Relaxed surfaces of Mg10N (P-3m1)

Miller indices refer to the conventional cell with roughly a = 3.2 Å, c = 51.0 Å. A slab's termination, or an adsorbate's site, needn't be the most stable one. Unless it was free, the lattice is the bulk crystal's, which may come from another functional.

A (0001) slab (20 Mg and 2 N atoms), relaxed in r2SCAN with the first 16 atoms held:
22
Lattice="3.2151 0 0 -1.6076 2.7844 0 0 0 62.2897" pbc="T T F"
Mg 1.608 0.928 11.359
Mg 0 1.856 14.083
Mg 1.608 0.928 16.67
Mg 0 1.856 19.226
Mg 1.608 0.928 21.785
Mg 0 1.856 24.338
Mg 1.608 0.928 26.895
Mg 0 1.856 29.45
Mg 1.608 0.928 32.021
Mg 0 0 34.607
Mg 0 1.856 37.192
Mg 1.608 0.928 39.763
Mg 0 1.856 42.318
Mg 1.608 0.928 44.875
Mg 0 1.856 47.428
Mg 1.608 0.928 49.987
Mg 0 1.856 7.19
N 1.608 0.928 7.902
Mg 0 0 9.267
N 0 1.856 10.582
Mg 0 1.856 52.532
Mg 1.608 0.928 55.113
